Relaxed structures from a DFT study of interstitial Li at the 30° Shockley partial in Ge (Fd-3m)

They can include metastable forms and reference structures, such as a clean host or a free molecule. Learned potentials proposed many of the starting structures, and made any amorphous part.

The defect in the dipole's cell (Ge576Li, net moment 0.5 μB), relaxed in r2SCAN:
577
Lattice="21.4749 -19.7064 0.976 20.3655 19.7064 -0.8394 0 0 16.0607" pbc="T T T"
Ge 12.515 9.419 -0.334
Ge 28.771 10.255 -0.28
Ge 17.224 6.144 -0.159
Ge 26.489 6.966 -0.192
Ge 26.471 9.415 -0.198
Ge 14.854 10.233 -0.21
Ge 14.884 12.703 -0.187
Ge 21.939 2.859 -0.052
Ge 17.279 3.686 -0.09
Ge 24.24 3.687 -0.082
Ge 24.185 6.141 -0.136
Ge 19.545 6.958 -0.131
Ge 19.527 9.417 -0.145
Ge 21.846 10.234 -0.142
Ge 21.855 12.692 -0.112
Ge 17.223 13.514 -0.119
Ge 24.169 13.513 -0.141
Ge 24.207 15.97 -0.072
Ge 17.287 15.976 -0.037
Ge 19.625 16.807 -0.016
Ge 19.744 -0.418 0.087
Ge 15.199 0.404 0.076
Ge 22.043 0.404 0.062
Ge 12.935 -0.43 0.16
Ge 12.97 -2.9 0.29
Ge 26.888 -2.874 0.262
Ge 29.328 -6.953 0.423
Ge 10.748 -6.301 0.46
Ge 31.664 -6.099 0.531
Ge 10.741 -3.895 0.461
Ge 31.67 -3.603 0.465
Ge 8.411 -7.021 0.585
Ge 6.143 -2.896 0.704
Ge 34.043 -2.852 0.889
Ge 6.202 -0.412 0.878
Ge 3.946 0.426 0.977
Ge 41.296 -0.428 1.11
Ge 39.012 0.419 1.174
Ge 4.232 2.884 1.198
Ge 6.6 3.685 1.277
Ge 34.271 -0.402 1.353
Ge 6.648 6.152 1.366
Ge 34.572 3.78 1.492
Ge 34.589 6.219 1.539
Ge 8.996 6.937 1.581
Ge 11.347 10.265 1.645
Ge 32.264 3.016 1.733
Ge 29.954 7.014 1.674
Ge 29.945 9.454 1.695
Ge 9.599 -0.653 1.796
Ge 11.435 2.808 1.756
Ge 13.754 3.668 1.838
Ge 13.712 6.134 1.751
Ge 27.663 6.159 1.802
Ge 16.04 6.957 1.833
Ge 16.031 9.421 1.812
Ge 25.313 10.229 1.82
Ge 25.315 12.678 1.846
Ge 18.457 2.862 1.941
Ge 25.411 2.866 1.924
Ge 20.769 3.681 1.945
Ge 27.701 3.706 1.86
Ge 20.711 6.137 1.886
Ge 23.024 6.956 1.873
Ge 23.002 9.41 1.861
Ge 18.359 10.236 1.86
Ge 18.378 12.697 1.891
Ge 20.703 13.517 1.907
Ge 30.086 -0.4 2.019
Ge 25.55 0.411 2.018
Ge 20.757 15.975 1.983
Ge 23.078 16.806 1.961
Ge 16.286 -0.42 2.137
Ge 23.25 -0.421 2.058
Ge 11.749 0.382 2.14
Ge 18.586 0.408 2.093
Ge 18.768 -16.815 2.191
Ge 21.09 -15.986 2.168
Ge 21.14 -13.527 2.245
Ge 21.066 -3.691 2.206
Ge 16.421 -2.876 2.226
Ge 23.378 -2.874 2.21
Ge 16.532 -12.683 2.306
Ge 23.466 -12.71 2.261
Ge 16.527 -10.233 2.331
Ge 23.481 -10.248 2.292
Ge 18.839 -9.418 2.29
Ge 25.81 -9.435 2.341
Ge 18.814 -6.964 2.278
Ge 25.798 -6.971 2.32
Ge 14.174 -6.164 2.348
Ge 21.127 -6.147 2.266
Ge 14.129 -3.71 2.294
Ge 28.083 -3.684 2.315
Ge 28.128 -6.15 2.403
Ge 9.582 -3.01 2.435
Ge 30.405 -2.829 2.399
Ge 32.243 0.64 2.412
Ge 30.493 -10.283 2.51
Ge 11.897 -9.456 2.456
Ge 11.883 -7.018 2.481
Ge 32.844 -6.955 2.575
Ge 7.256 -6.218 2.612
Ge 7.278 -3.779 2.657
Ge 35.193 -6.171 2.787
Ge 7.575 0.374 2.802
Ge 35.246 -3.704 2.88
Ge 37.612 -2.899 2.955
Ge 2.831 -0.428 2.978
Ge 0.547 0.416 3.038
Ge 37.893 -0.44 3.171
Ge 35.64 0.415 3.276
Ge 7.8 2.823 3.266
Ge 35.701 2.898 3.448
Ge 10.176 6.077 3.624
Ge 33.431 7.017 3.568
Ge 10.171 3.581 3.69
Ge 31.082 3.887 3.704
Ge 31.095 6.295 3.691
Ge 12.51 6.935 3.731
Ge 12.516 9.42 3.682
Ge 28.788 10.238 3.734
Ge 26.502 6.971 3.821
Ge 26.478 9.421 3.815
Ge 14.853 10.238 3.807
Ge 14.876 12.71 3.835
Ge 14.95 2.853 3.89
Ge 28.856 2.891 3.863
Ge 17.271 3.678 3.928
Ge 24.249 3.684 3.932
Ge 17.217 6.138 3.858
Ge 24.197 6.14 3.877
Ge 19.54 6.956 3.885
Ge 19.526 9.415 3.869
Ge 21.845 10.235 3.872
Ge 21.861 12.693 3.901
Ge 17.216 13.517 3.903
Ge 24.18 13.514 3.872
Ge 24.228 15.973 3.937
Ge 28.898 0.423 3.997
Ge 21.948 2.861 3.961
Ge 17.273 15.978 3.989
Ge 19.609 16.807 4.007
Ge 19.794 -0.415 4.088
Ge 26.636 -0.42 4.077
Ge 15.074 0.401 4.126
Ge 22.092 0.407 4.064
Ge 22.22 -16.819 4.168
Ge 17.64 -15.976 4.224
Ge 24.559 -15.99 4.191
Ge 17.594 -3.695 4.232
Ge 24.556 -3.699 4.241
Ge 19.896 -2.87 4.203
Ge 12.766 -0.457 4.238
Ge 17.675 -13.519 4.293
Ge 24.62 -13.529 4.272
Ge 19.99 -12.701 4.263
Ge 26.959 -12.718 4.339
Ge 19.995 -10.243 4.294
Ge 15.369 -9.42 4.349
Ge 22.315 -9.428 4.296
Ge 15.346 -6.97 4.342
Ge 22.292 -6.97 4.283
Ge 24.614 -6.157 4.311
Ge 17.652 -6.149 4.287
Ge 12.972 -2.903 4.312
Ge 26.871 -2.868 4.282
Ge 13.069 -10.259 4.431
Ge 26.985 -10.248 4.363
Ge 29.335 -6.953 4.437
Ge 29.325 -9.436 4.488
Ge 10.7 -6.171 4.485
Ge 31.673 -6.1 4.542
Ge 10.684 -3.709 4.493
Ge 31.689 -3.606 4.473
Ge 8.408 -7.021 4.601
Ge 6.186 -2.926 4.71
Ge 6.4 -0.46 4.824
Ge 34.078 -2.866 4.886
Ge 4.098 0.406 4.941
Ge 32.316 0.634 4.981
Ge 41.227 -0.428 5.17
Ge 38.941 0.416 5.244
Ge 4.255 2.875 5.201
Ge 34.459 -0.433 5.254
Ge 6.615 3.676 5.272
Ge 6.657 6.146 5.37
Ge 34.588 3.785 5.478
Ge 34.595 6.221 5.549
Ge 32.295 2.998 5.603
Ge 9.002 6.936 5.591
Ge 29.951 7.019 5.738
Ge 29.944 9.456 5.737
Ge 11.346 10.267 5.66
Ge 11.404 2.791 5.786
Ge 13.701 6.122 5.771
Ge 27.658 6.162 5.825
Ge 16.033 6.949 5.849
Ge 16.028 9.415 5.825
Ge 25.312 10.225 5.835
Ge 30.251 -0.379 5.923
Ge 25.407 2.866 5.949
Ge 13.736 3.651 5.859
Ge 27.696 3.709 5.868
Ge 20.714 6.137 5.897
Ge 23.026 6.955 5.884
Ge 23.002 9.409 5.874
Ge 18.359 10.231 5.874
Ge 18.382 12.692 5.903
Ge 25.309 12.674 5.867
Ge 20.708 13.515 5.918
Ge 18.463 2.862 5.953
Ge 20.772 3.681 5.957
Ge 20.765 15.974 5.991
Ge 23.089 16.807 5.966
Ge 16.325 -0.422 6.102
Ge 23.221 -0.421 6.107
Ge 18.615 0.409 6.075
Ge 25.51 0.411 6.08
Ge 18.755 -16.818 6.215
Ge 21.08 -15.985 6.191
Ge 21.063 -3.693 6.224
Ge 16.426 -2.877 6.232
Ge 23.373 -2.875 6.228
Ge 21.135 -13.526 6.264
Ge 16.535 -12.679 6.315
Ge 23.461 -12.704 6.28
Ge 16.529 -10.231 6.346
Ge 23.481 -10.243 6.308
Ge 18.84 -9.417 6.307
Ge 18.811 -6.963 6.298
Ge 25.805 -6.964 6.334
Ge 21.124 -6.148 6.284
Ge 14.135 -3.714 6.315
Ge 28.099 -3.668 6.323
Ge 11.576 0.357 6.264
Ge 11.897 -9.461 6.443
Ge 25.812 -9.429 6.358
Ge 11.887 -7.024 6.443
Ge 14.18 -6.167 6.356
Ge 28.137 -6.139 6.413
Ge 30.433 -2.812 6.398
Ge 30.494 -10.284 6.524
Ge 32.839 -6.953 6.594
Ge 7.248 -6.224 6.634
Ge 9.549 -2.999 6.585
Ge 7.255 -3.788 6.705
Ge 35.184 -6.163 6.813
Ge 35.232 -3.693 6.913
Ge 2.899 -0.425 6.934
Ge 7.389 0.412 6.927
Ge 37.59 -2.89 6.982
Ge 0.612 0.416 7.007
Ge 37.75 -0.421 7.239
Ge 9.528 -0.647 7.26
Ge 7.764 2.845 7.299
Ge 35.452 0.452 7.353
Ge 35.66 2.918 7.47
Ge 10.166 6.081 7.644
Ge 33.433 7.019 7.579
Ge 10.152 3.588 7.712
Ge 31.147 3.711 7.689
Ge 31.14 6.172 7.696
Ge 12.505 6.936 7.747
Ge 12.516 9.42 7.696
Ge 28.771 10.253 7.75
Ge 26.491 6.965 7.838
Ge 26.472 9.414 7.832
Ge 14.854 10.233 7.82
Ge 14.884 12.703 7.844
Ge 29.06 0.449 7.944
Ge 14.965 2.852 7.901
Ge 28.863 2.895 7.868
Ge 17.279 3.685 7.94
Ge 24.241 3.686 7.949
Ge 17.224 6.143 7.871
Ge 24.187 6.14 7.894
Ge 19.546 6.958 7.899
Ge 19.527 9.416 7.885
Ge 21.846 10.234 7.888
Ge 21.855 12.692 7.919
Ge 17.223 13.515 7.911
Ge 24.17 13.513 7.889
Ge 21.94 2.859 7.978
Ge 17.286 15.976 7.992
Ge 24.207 15.97 7.958
Ge 19.625 16.807 8.014
Ge 19.745 -0.418 8.118
Ge 26.757 -0.416 8.056
Ge 15.2 0.404 8.107
Ge 22.044 0.404 8.093
Ge 22.235 -16.819 8.175
Ge 17.618 -15.98 8.243
Ge 24.572 -15.992 8.194
Ge 17.585 -3.693 8.25
Ge 19.888 -2.872 8.22
Ge 12.935 -0.43 8.19
Ge 17.664 -13.522 8.309
Ge 24.627 -13.53 8.279
Ge 19.983 -12.703 8.28
Ge 26.967 -12.726 8.349
Ge 19.995 -10.244 8.309
Ge 22.315 -9.426 8.313
Ge 22.298 -6.967 8.297
Ge 24.621 -6.152 8.324
Ge 17.641 -6.148 8.305
Ge 24.564 -3.692 8.253
Ge 12.971 -2.901 8.32
Ge 26.886 -2.868 8.291
Ge 26.987 -10.254 8.375
Ge 13.052 -10.241 8.447
Ge 15.363 -9.426 8.365
Ge 15.335 -6.976 8.361
Ge 29.324 -9.437 8.502
Ge 29.329 -6.952 8.453
Ge 10.748 -6.301 8.491
Ge 10.742 -3.895 8.491
Ge 31.67 -3.599 8.493
Ge 8.412 -7.022 8.615
Ge 31.664 -6.095 8.56
Ge 6.143 -2.897 8.734
Ge 34.041 -2.844 8.918
Ge 6.202 -0.412 8.908
Ge 3.945 0.426 9.007
Ge 41.297 -0.427 9.141
Ge 39.013 0.418 9.202
Ge 4.232 2.884 9.228
Ge 6.6 3.685 9.307
Ge 34.275 -0.394 9.371
Ge 6.648 6.152 9.397
Ge 34.567 3.775 9.52
Ge 34.588 6.214 9.566
Ge 8.996 6.937 9.611
Ge 32.262 3.01 9.74
Ge 29.956 7.014 9.701
Ge 29.945 9.453 9.726
Ge 11.347 10.266 9.675
Ge 9.599 -0.653 9.826
Ge 11.435 2.808 9.786
Ge 13.712 6.134 9.781
Ge 27.665 6.16 9.833
Ge 16.031 9.421 9.842
Ge 25.313 10.228 9.85
Ge 13.754 3.668 9.868
Ge 27.703 3.706 9.883
Ge 20.712 6.136 9.916
Ge 16.04 6.957 9.863
Ge 23.024 6.956 9.903
Ge 23.003 9.41 9.891
Ge 18.359 10.236 9.89
Ge 18.378 12.697 9.921
Ge 25.315 12.678 9.876
Ge 20.703 13.517 9.937
Ge 30.082 -0.405 10.036
Ge 25.551 0.41 10.046
Ge 18.458 2.861 9.972
Ge 25.413 2.865 9.955
Ge 20.769 3.68 9.975
Ge 20.757 15.975 10.013
Ge 23.078 16.806 9.991
Ge 23.251 -0.42 10.09
Ge 18.586 0.408 10.123
Ge 18.767 -16.816 10.219
Ge 21.089 -15.986 10.198
Ge 21.066 -3.691 10.237
Ge 23.378 -2.874 10.24
Ge 16.287 -0.42 10.168
Ge 11.749 0.382 10.171
Ge 21.14 -13.528 10.275
Ge 16.529 -12.683 10.334
Ge 23.466 -12.71 10.291
Ge 23.481 -10.249 10.322
Ge 18.839 -9.418 10.32
Ge 18.814 -6.964 10.308
Ge 25.798 -6.972 10.349
Ge 21.127 -6.147 10.296
Ge 14.129 -3.711 10.325
Ge 28.081 -3.686 10.342
Ge 16.421 -2.876 10.256
Ge 32.234 0.642 10.326
Ge 16.527 -10.234 10.361
Ge 25.81 -9.436 10.371
Ge 14.174 -6.164 10.378
Ge 28.127 -6.151 10.432
Ge 30.401 -2.829 10.426
Ge 30.493 -10.283 10.54
Ge 11.897 -9.457 10.486
Ge 11.883 -7.018 10.511
Ge 9.582 -3.01 10.465
Ge 32.844 -6.955 10.603
Ge 7.256 -6.218 10.643
Ge 7.279 -3.78 10.687
Ge 35.193 -6.168 10.817
Ge 7.575 0.374 10.832
Ge 35.244 -3.701 10.906
Ge 37.611 -2.898 10.985
Ge 2.831 -0.428 11.009
Ge 0.546 0.416 11.069
Ge 37.897 -0.44 11.201
Ge 35.643 0.407 11.295
Ge 7.8 2.823 11.296
Ge 35.703 2.89 11.471
Ge 33.432 7.017 11.594
Ge 10.171 3.581 11.72
Ge 31.085 3.889 11.71
Ge 10.175 6.077 11.655
Ge 31.096 6.297 11.72
Ge 12.516 9.42 11.712
Ge 12.51 6.935 11.761
Ge 26.502 6.971 11.85
Ge 26.478 9.421 11.846
Ge 14.853 10.238 11.838
Ge 28.788 10.238 11.764
Ge 14.95 2.853 11.92
Ge 28.859 2.897 11.89
Ge 17.217 6.138 11.888
Ge 24.197 6.14 11.907
Ge 19.54 6.956 11.915
Ge 19.526 9.415 11.899
Ge 21.845 10.235 11.902
Ge 14.876 12.71 11.864
Ge 21.862 12.693 11.931
Ge 17.216 13.516 11.933
Ge 24.18 13.514 11.902
Ge 28.899 0.43 12.011
Ge 21.948 2.861 11.991
Ge 17.271 3.678 11.958
Ge 24.249 3.685 11.961
Ge 17.273 15.978 12.017
Ge 24.228 15.973 11.968
Ge 19.609 16.806 12.037
Ge 19.794 -0.415 12.12
Ge 26.638 -0.42 12.107
Ge 22.092 0.407 12.095
Ge 22.22 -16.819 12.197
Ge 24.559 -15.99 12.221
Ge 19.896 -2.87 12.233
Ge 15.073 0.401 12.156
Ge 17.64 -15.977 12.252
Ge 17.675 -13.52 12.32
Ge 24.62 -13.529 12.302
Ge 19.99 -12.701 12.292
Ge 19.995 -10.243 12.324
Ge 22.315 -9.428 12.327
Ge 22.292 -6.969 12.313
Ge 24.614 -6.157 12.341
Ge 17.652 -6.149 12.317
Ge 17.594 -3.695 12.263
Ge 24.556 -3.699 12.271
Ge 12.972 -2.903 12.343
Ge 26.871 -2.869 12.31
Ge 12.766 -0.457 12.268
Ge 26.959 -12.719 12.37
Ge 26.985 -10.249 12.393
Ge 15.369 -9.42 12.379
Ge 15.346 -6.97 12.373
Ge 13.07 -10.259 12.461
Ge 29.325 -9.437 12.518
Ge 29.334 -6.954 12.466
Ge 10.7 -6.171 12.516
Ge 10.684 -3.709 12.524
Ge 31.687 -3.608 12.498
Ge 8.408 -7.021 12.632
Ge 31.673 -6.101 12.571
Ge 6.186 -2.926 12.74
Ge 34.076 -2.868 12.915
Ge 6.4 -0.46 12.854
Ge 32.312 0.633 12.894
Ge 4.098 0.406 12.972
Ge 41.228 -0.428 13.203
Ge 4.254 2.875 13.232
Ge 34.455 -0.432 13.274
Ge 38.941 0.416 13.273
Ge 6.614 3.676 13.303
Ge 6.657 6.146 13.401
Ge 34.598 3.787 13.502
Ge 32.3 3.005 13.61
Ge 34.598 6.223 13.574
Ge 9.002 6.936 13.621
Ge 11.346 10.266 13.691
Ge 11.404 2.791 13.816
Ge 13.701 6.122 13.801
Ge 29.949 7.02 13.764
Ge 29.944 9.457 13.769
Ge 30.251 -0.388 13.936
Ge 13.736 3.651 13.889
Ge 27.695 3.711 13.894
Ge 20.714 6.137 13.928
Ge 27.657 6.163 13.856
Ge 16.033 6.949 13.879
Ge 23.026 6.955 13.914
Ge 16.028 9.415 13.855
Ge 23.001 9.409 13.905
Ge 18.359 10.231 13.905
Ge 25.311 10.225 13.866
Ge 18.382 12.692 13.933
Ge 25.309 12.674 13.897
Ge 20.708 13.515 13.948
Ge 18.462 2.862 13.983
Ge 25.406 2.868 13.979
Ge 20.772 3.682 13.987
Ge 20.765 15.974 14.021
Ge 23.089 16.807 13.997
Ge 16.324 -0.422 14.132
Ge 23.222 -0.421 14.138
Ge 18.614 0.409 14.105
Ge 25.511 0.413 14.107
Ge 18.756 -16.817 14.243
Ge 21.081 -15.985 14.221
Ge 21.135 -13.526 14.294
Ge 16.538 -12.678 14.343
Ge 23.461 -12.704 14.31
Ge 23.481 -10.243 14.338
Ge 18.84 -9.417 14.337
Ge 18.812 -6.963 14.328
Ge 21.124 -6.148 14.314
Ge 14.135 -3.714 14.346
Ge 21.063 -3.692 14.255
Ge 16.426 -2.877 14.263
Ge 23.373 -2.875 14.258
Ge 11.576 0.357 14.294
Ge 16.529 -10.23 14.375
Ge 25.812 -9.43 14.388
Ge 25.805 -6.964 14.364
Ge 14.18 -6.167 14.386
Ge 28.138 -6.141 14.442
Ge 28.097 -3.67 14.351
Ge 30.433 -2.82 14.428
Ge 11.898 -9.46 14.472
Ge 11.887 -7.024 14.473
Ge 30.494 -10.285 14.554
Ge 32.838 -6.954 14.624
Ge 9.549 -2.999 14.615
Ge 7.248 -6.223 14.664
Ge 7.255 -3.787 14.736
Ge 35.184 -6.165 14.843
Ge 35.231 -3.695 14.94
Ge 37.59 -2.895 15.012
Ge 2.9 -0.426 14.965
Ge 0.614 0.416 15.038
Ge 7.39 0.412 14.957
Ge 9.529 -0.647 15.29
Ge 37.755 -0.427 15.27
Ge 7.764 2.845 15.33
Ge 35.452 0.454 15.377
Ge 35.664 2.924 15.5
Ge 33.444 7.022 15.608
Li 32.204 0.92 15.693
Ge 10.152 3.588 15.743
Ge 31.142 3.726 15.721
Ge 10.166 6.081 15.674
Ge 31.148 6.191 15.726
Ge 12.505 6.936 15.777
Ge 14.965 2.852 15.931
Ge 28.856 2.899 15.899
Ge 29.055 0.449 15.98
Ge 26.749 -0.424 16.086
Ge 22.236 -16.819 16.205
Ge 24.573 -15.992 16.225
Ge 17.625 -15.979 16.274
Ge 17.664 -13.519 16.34
Ge 24.626 -13.53 16.31
Ge 19.984 -12.703 16.311
Ge 19.995 -10.244 16.34
Ge 22.316 -9.426 16.343
Ge 22.298 -6.967 16.327
Ge 17.641 -6.148 16.335
Ge 17.585 -3.693 16.28
Ge 24.562 -3.692 16.284
Ge 19.888 -2.872 16.251
Ge 26.966 -12.726 16.379
Ge 26.987 -10.254 16.406
Ge 15.365 -9.425 16.395
Ge 15.335 -6.975 16.391
Ge 24.621 -6.152 16.355
Ge 13.053 -10.237 16.477
Ge 29.324 -9.438 16.533
